Relaxed structures: RbNa2H3

In RbNa2H3, a fraction x of the Na atoms was replaced by Li. Every composition used one cell of 12 atoms with 4 of these sites, and the atoms and the lattice relaxed.

Rb2Na3LiH6 (C2), relaxed in PBEsol:
{"group": "C2", "cell": {"a": 5.972, "b": 11.487, "c": 5.974, "beta": 100.91}, "sites": [["H", "2a", 0, 0.5028, 0], ["H", "2b", 0, 0.9824, 0.5], ["H", "4c", 0.2308, 0.7178, 0.728], ["H", "4c", 0.2452, 0.7956, 0.255], ["Li", "2b", 0, 0.808, 0.5], ["Na", "2a", 0, 0.3131, 0], ["Na", "2a", 0, 0.6918, 0], ["Na", "2b", 0, 0.1869, 0.5], ["Rb", "2a", 0, 0.9923, 0], ["Rb", "2b", 0, 0.4959, 0.5]]}

Rb2Na3LiH6 (C2), relaxed in r2SCAN+D3(BJ):
{"group": "C2", "cell": {"a": 5.963, "b": 11.377, "c": 5.965, "beta": 100.55}, "sites": [["H", "2a", 0, 0.5029, 0], ["H", "2b", 0, 0.9828, 0.5], ["H", "4c", 0.2315, 0.7194, 0.7288], ["H", "4c", 0.2471, 0.7926, 0.2536], ["Li", "2b", 0, 0.8082, 0.5], ["Na", "2a", 0, 0.3125, 0], ["Na", "2a", 0, 0.6925, 0], ["Na", "2b", 0, 0.187, 0.5], ["Rb", "2a", 0, 0.994, 0], ["Rb", "2b", 0, 0.4961, 0.5]]}

RbNaLiH3 (Imm2), relaxed in r2SCAN:
{"group": "Imm2", "cell": {"a": 3.941, "b": 4.395, "c": 11.017}, "sites": [["H", "2a", 0, 0, 0.5144], ["H", "2b", 0, 0.5, 0.257], ["H", "2b", 0, 0.5, 0.7174], ["Li", "2a", 0, 0, 0.6873], ["Na", "2a", 0, 0, 0.3113], ["Rb", "2a", 0, 0, 0.0126]]}

RbNaLiH3 (Imm2), relaxed in PBEsol:
{"group": "Imm2", "cell": {"a": 3.91, "b": 4.338, "c": 11.0}, "sites": [["H", "2a", 0, 0, 0.2534], ["H", "2a", 0, 0, 0.7149], ["H", "2b", 0, 0.5, 0.5149], ["Li", "2b", 0, 0.5, 0.6875], ["Na", "2b", 0, 0.5, 0.3128], ["Rb", "2b", 0, 0.5, 0.0165]]}

RbNaLiH3 (Imm2), relaxed in r2SCAN+D3(BJ):
{"group": "Imm2", "cell": {"a": 3.898, "b": 4.352, "c": 10.86}, "sites": [["H", "2a", 0, 0, 0.5146], ["H", "2b", 0, 0.5, 0.2578], ["H", "2b", 0, 0.5, 0.7172], ["Li", "2a", 0, 0, 0.6877], ["Na", "2a", 0, 0, 0.3116], ["Rb", "2a", 0, 0, 0.0112]]}

Rb2NaLi3H6 (C2), relaxed in PBEsol:
{"group": "C2", "cell": {"a": 5.702, "b": 10.413, "c": 5.701, "beta": 92.59}, "sites": [["H", "2a", 0, 0.5018, 0], ["H", "2b", 0, 0.9823, 0.5], ["H", "4c", 0.2377, 0.7644, 0.236], ["H", "4c", 0.239, 0.7487, 0.7602], ["Li", "2a", 0, 0.3119, 0], ["Li", "2a", 0, 0.6927, 0], ["Li", "2b", 0, 0.8078, 0.5], ["Na", "2b", 0, 0.1882, 0.5], ["Rb", "2a", 0, 0.9906, 0], ["Rb", "2b", 0, 0.4984, 0.5]]}

RbLi2H3 (I4/mmm), relaxed in r2SCAN:
{"group": "I4/mmm", "cell": {"a": 3.97, "c": 10.093}, "sites": [["H", "2b", 0, 0, 0.5], ["H", "4d", 0, 0.5, 0.25], ["Li", "4e", 0, 0, 0.3097], ["Rb", "2a", 0, 0, 0]]}

RbLi2H3 (I4/mmm), relaxed in PBEsol:
{"group": "I4/mmm", "cell": {"a": 3.929, "c": 9.985}, "sites": [["H", "2b", 0, 0, 0.5], ["H", "4d", 0, 0.5, 0.25], ["Li", "4e", 0, 0, 0.3093], ["Rb", "2a", 0, 0, 0]]}

RbLi2H3 (I4/mmm), relaxed in r2SCAN+D3(BJ):
{"group": "I4/mmm", "cell": {"a": 3.926, "c": 9.955}, "sites": [["H", "2b", 0, 0, 0.5], ["H", "4d", 0, 0.5, 0.25], ["Li", "4e", 0, 0, 0.3095], ["Rb", "2a", 0, 0, 0]]}
